Relaxed structures: P-3m1 Hf2N2S(0001) on Pnma SrGd2O4(100)

4 cells of Hf2N2S(0001) on 1 of SrGd2O4(100), with [11-20] along [010]; the film is strained by −3.1% and −3.4% in the plane and +2.4% along its normal. The learned potential PET-MAD placed the film on the substrate, for up to three pairs of terminations. DFT then relaxed up to 6 Å on each side of the interface, with the rest of the substrate held and the rest of the film rigid, and the same atoms of each slab alone.

The interface (16 Gd, 32 Hf, 32 N, 32 O, 16 S and 8 Sr atoms), relaxed in r2SCAN+rVV10:
136
Lattice="3.4505 0 0 0 11.9805 0 0 0 60.48" pbc="T T F"
Sr 0.867 7.939 7.191
O 2.589 9.642 7.426
O 2.587 6.229 8.105
Gd 0.861 10.694 8.636
O 0.863 0.871 8.815
Gd 0.864 4.712 8.836
O 2.589 3.558 9.425
O 0.864 8.555 9.618
Gd 2.588 1.353 10.078
Gd 2.589 7.381 10.243
O 2.588 11.008 10.181
O 0.861 5.789 10.701
O 0.863 2.147 11.594
Sr 0.864 10.271 11.932
Sr 2.588 4.106 11.981
O 2.588 8.071 12.324
O 2.588 11.764 13.133
Gd 0.863 7.316 13.611
Gd 0.863 1.348 13.696
O 0.863 5.039 13.715
O 2.588 2.597 14.336
O 0.863 9.384 14.551
O 2.588 6.941 15.172
Gd 2.588 10.633 15.191
Gd 2.588 4.664 15.276
O 0.863 0.216 15.755
O 0.863 3.839 16.598
Sr 2.588 1.79 16.957
Sr 0.863 7.78 16.957
O 2.588 9.829 17.317
O 2.588 6.207 18.16
Gd 0.863 10.654 18.638
O 0.863 0.951 18.742
Gd 0.863 4.642 18.723
O 2.588 3.394 19.363
O 0.863 8.587 19.578
Gd 2.588 7.338 20.218
O 2.588 11.03 20.199
Gd 2.588 1.326 20.303
O 0.863 5.774 20.782
O 0.863 2.168 21.613
Sr 0.862 10.11 21.947
Sr 2.588 4.257 22.001
O 2.587 8.158 22.328
O 2.587 11.746 23.237
Gd 0.862 1.348 23.678
O 0.862 4.986 23.846
Gd 0.862 7.345 23.798
O 2.587 2.573 24.432
O 0.862 9.515 24.453
O 2.587 6.909 25.132
Gd 2.587 10.604 25.177
Gd 2.587 4.77 25.382
O 0.862 0.199 25.73
Sr 2.587 1.68 26.687
O 0.862 3.813 26.757
N 2.587 5.307 28.593
Hf 0.861 4.186 28.71
N 0.861 8.249 28.785
N 2.586 11.24 28.811
N 0.861 2.012 28.86
Hf 2.586 7.22 29.385
Hf 0.861 10.204 29.428
Hf 2.586 1.18 29.742
S 2.586 3.219 31.336
S 0.861 6.231 31.259
S 2.586 9.221 31.29
S 0.861 0.122 31.394
Hf 0.861 2.229 33.221
Hf 2.586 5.191 33.198
Hf 0.861 8.168 33.223
Hf 2.586 11.175 33.297
N 2.586 1.2 33.726
N 0.861 4.214 33.733
N 2.586 7.185 33.715
N 0.861 10.163 33.741
N 0.86 2.199 35.464
N 2.586 5.194 35.464
N 0.86 8.189 35.464
N 2.586 11.184 35.464
Hf 2.586 1.199 35.957
Hf 0.861 4.194 35.957
Hf 2.586 7.189 35.957
Hf 0.861 10.185 35.957
S 0.861 0.199 37.871
S 2.586 3.194 37.871
S 0.861 6.189 37.871
S 2.586 9.184 37.871
Hf 0.86 2.198 39.785
Hf 2.586 5.193 39.785
Hf 0.86 8.188 39.785
Hf 2.586 11.184 39.785
N 2.586 1.198 40.279
N 0.861 4.193 40.279
N 2.586 7.188 40.279
N 0.861 10.184 40.279
N 0.86 2.199 42.011
N 2.586 5.194 42.011
N 0.86 8.189 42.011
N 2.586 11.184 42.011
Hf 2.586 1.199 42.504
Hf 0.861 4.194 42.504
Hf 2.586 7.189 42.504
Hf 0.861 10.185 42.504
S 0.861 0.199 44.417
S 2.586 3.194 44.417
S 0.861 6.189 44.417
S 2.586 9.184 44.417
Hf 0.86 2.198 46.331
Hf 2.586 5.193 46.331
Hf 0.86 8.188 46.331
Hf 2.586 11.184 46.331
N 2.586 1.198 46.826
N 0.861 4.193 46.826
N 2.586 7.188 46.826
N 0.861 10.184 46.826
N 0.86 2.199 48.557
N 2.586 5.194 48.557
N 0.86 8.189 48.557
N 2.586 11.184 48.557
Hf 2.585 1.199 49.054
Hf 0.86 4.194 49.054
Hf 2.585 7.189 49.054
Hf 0.86 10.184 49.054
S 0.865 0.201 50.963
S 2.59 3.196 50.963
S 0.865 6.191 50.963
S 2.59 9.186 50.963
Hf 0.86 2.202 52.876
Hf 2.586 5.197 52.876
Hf 0.86 8.192 52.876
Hf 2.586 11.187 52.876
N 2.587 1.203 53.473
N 0.861 4.198 53.473
N 2.587 7.193 53.473
N 0.861 10.188 53.473

The strained slab of P-3m1 Hf2N2S(0001) alone (32 Hf, 32 N and 16 S atoms), relaxed in r2SCAN+rVV10:
80
Lattice="3.4505 0 0 0 11.9805 0 0 0 38.4" pbc="T T F"
N 0.858 2.182 6.881
N 2.584 5.177 6.882
N 0.858 8.172 6.881
N 2.584 11.168 6.881
Hf 2.584 1.183 7.466
Hf 0.858 4.178 7.466
Hf 2.584 7.173 7.466
Hf 0.858 10.168 7.466
S 0.858 0.184 9.368
S 2.584 3.179 9.368
S 0.858 6.174 9.368
S 2.583 9.169 9.368
Hf 0.858 2.182 11.29
Hf 2.583 5.177 11.29
Hf 0.858 8.172 11.29
Hf 2.583 11.167 11.29
N 2.583 1.181 11.78
N 0.858 4.177 11.78
N 2.583 7.172 11.78
N 0.858 10.167 11.78
N 0.858 2.183 13.512
N 2.583 5.178 13.512
N 0.858 8.173 13.512
N 2.583 11.168 13.512
Hf 2.584 1.183 14.006
Hf 0.859 4.178 14.006
Hf 2.584 7.173 14.006
Hf 0.859 10.169 14.006
S 0.859 0.183 15.919
S 2.584 3.178 15.919
S 0.859 6.173 15.919
S 2.584 9.168 15.919
Hf 0.858 2.182 17.833
Hf 2.583 5.177 17.833
Hf 0.858 8.172 17.833
Hf 2.583 11.168 17.833
N 2.584 1.182 18.327
N 0.859 4.177 18.327
N 2.584 7.172 18.327
N 0.859 10.168 18.327
N 0.858 2.183 20.059
N 2.583 5.178 20.059
N 0.858 8.173 20.059
N 2.583 11.168 20.059
Hf 2.584 1.183 20.552
Hf 0.859 4.178 20.552
Hf 2.584 7.173 20.552
Hf 0.859 10.169 20.552
S 0.859 0.183 22.465
S 2.584 3.178 22.465
S 0.859 6.173 22.465
S 2.584 9.168 22.465
Hf 0.858 2.182 24.38
Hf 2.583 5.177 24.38
Hf 0.858 8.172 24.38
Hf 2.583 11.168 24.38
N 2.584 1.182 24.874
N 0.859 4.177 24.874
N 2.584 7.172 24.874
N 0.859 10.168 24.874
N 0.858 2.183 26.605
N 2.583 5.178 26.605
N 0.858 8.173 26.605
N 2.583 11.168 26.605
Hf 2.583 1.183 27.103
Hf 0.858 4.178 27.103
Hf 2.583 7.173 27.103
Hf 0.858 10.168 27.103
S 0.863 0.185 29.011
S 2.588 3.18 29.011
S 0.863 6.175 29.011
S 2.588 9.17 29.011
Hf 0.858 2.186 30.924
Hf 2.583 5.181 30.924
Hf 0.858 8.176 30.924
Hf 2.583 11.171 30.924
N 2.584 1.187 31.521
N 0.859 4.182 31.521
N 2.584 7.177 31.521
N 0.859 10.172 31.521
